Relaxed surfaces of Ir6Te9Sb11Ru4 (P1)

Miller indices refer to the conventional cell with roughly a = 6.5 Å, b = 6.6 Å, c = 15.8 Å, alpha = 80.6°, beta = 90.0°, gamma = 90.0°. A slab's termination, or an adsorbate's site, needn't be the most stable one. Unless it was free, the lattice is the bulk crystal's, which may come from another functional.

A (001) slab (6 Ir, 4 Ru, 11 Sb and 9 Te atoms), relaxed in RPBE with the first 14 atoms held:
30
Lattice="6.5708 0 0 -0.0124 6.7801 0 0 0 28.4602" pbc="T T F"
Te 4.135 3.303 6.042
Te 5.668 6.68 6.019
Ir 3.33 0.903 6.824
Ir 6.483 4.286 6.841
Sb 0.885 1.838 7.308
Sb 2.353 5.244 7.313
Sb 4.206 0.93 9.234
Sb 5.645 4.383 9.272
Ir 6.543 1.951 9.903
Ir 3.254 5.347 9.898
Te 2.406 2.874 10.597
Sb 0.828 6.269 10.61
Sb 5.586 1.942 12.4
Sb 4.208 5.341 12.393
Ru 3.244 2.921 13.219
Ru 6.532 6.312 13.239
Te 0.833 3.883 13.647
Te 2.381 0.476 13.65
Te 5.649 0.389 15.559
Te 4.124 3.78 15.55
Ru 3.246 1.351 15.968
Ru 6.523 4.738 15.973
Sb 0.923 2.368 16.765
Sb 2.269 5.761 16.768
Sb 4.124 1.371 18.626
Sb 5.646 4.76 18.627
Ir 0.011 2.321 19.161
Ir 3.187 5.711 19.159
Te 2.37 3.302 19.964
Te 0.826 6.694 19.964

A (001) slab with OH added as an adsorbate (1 H, 6 Ir, 1 O, 4 Ru, 11 Sb and 9 Te atoms), relaxed in RPBE with the first 14 atoms held:
32
Lattice="6.5708 0 0 -0.0124 6.7801 0 0 0 28.4602" pbc="T T F"
Te 4.135 3.303 6.042
Te 5.668 6.68 6.019
Ir 3.33 0.903 6.824
Ir 6.483 4.286 6.841
Sb 0.885 1.838 7.308
Sb 2.353 5.244 7.313
Sb 4.206 0.93 9.234
Sb 5.645 4.383 9.272
Ir 6.543 1.951 9.903
Ir 3.254 5.347 9.898
Te 2.406 2.874 10.597
Sb 0.828 6.269 10.61
Sb 5.586 1.942 12.4
Sb 4.208 5.341 12.393
Ru 3.246 2.921 13.203
Ru 6.532 6.312 13.211
Te 2.378 0.482 13.644
Te 0.834 3.878 13.656
Te 5.666 0.417 15.544
Te 4.127 3.791 15.538
Ru 3.242 1.365 15.947
Ru 6.524 4.759 15.946
Sb 2.262 5.766 16.745
Sb 0.91 2.35 16.84
Sb 4.11 1.357 18.57
Sb 5.667 4.782 18.589
Ir 3.194 5.698 19.136
Ir 6.547 2.346 19.306
Te 2.404 3.299 19.935
Te 0.844 6.639 20.031
O 5.627 2.618 21.142
H 5.757 1.831 21.7

A (001) slab with O2H added as an adsorbate (1 H, 6 Ir, 2 O, 4 Ru, 11 Sb and 9 Te atoms), relaxed in RPBE with the first 16 atoms held:
33
Lattice="6.5708 0 0 -0.0124 6.7801 0 0 0 28.4602" pbc="T T F"
Te 2.369 3.313 5.995
Te 0.825 6.704 5.996
Ir 0.009 2.332 6.799
Ir 3.187 5.721 6.801
Sb 4.124 1.383 7.336
Sb 5.645 4.771 7.336
Sb 0.923 2.379 9.192
Sb 2.268 5.771 9.19
Ru 3.245 1.364 9.987
Ru 6.522 4.749 9.986
Te 5.654 0.402 10.419
Te 4.117 3.792 10.43
Te 2.379 0.474 12.298
Te 0.833 3.882 12.307
Ru 3.241 2.919 12.743
Ru 6.533 6.312 12.721
Sb 4.198 5.345 13.543
Sb 5.586 1.941 13.574
Sb 0.854 6.259 15.344
Te 2.422 2.833 15.38
Ir 3.251 5.319 16.032
Ir 6.55 1.921 16.073
Sb 5.643 4.38 16.649
Sb 4.193 0.92 16.814
Sb 0.89 1.795 18.638
Sb 2.398 5.175 18.601
Ir 6.5 4.254 19.066
Ir 3.306 0.835 19.301
Te 4.175 3.34 19.994
Te 5.732 6.626 19.954
O 2.656 0.775 21.248
O 2.829 6.244 21.89
H 2.496 6.461 22.784
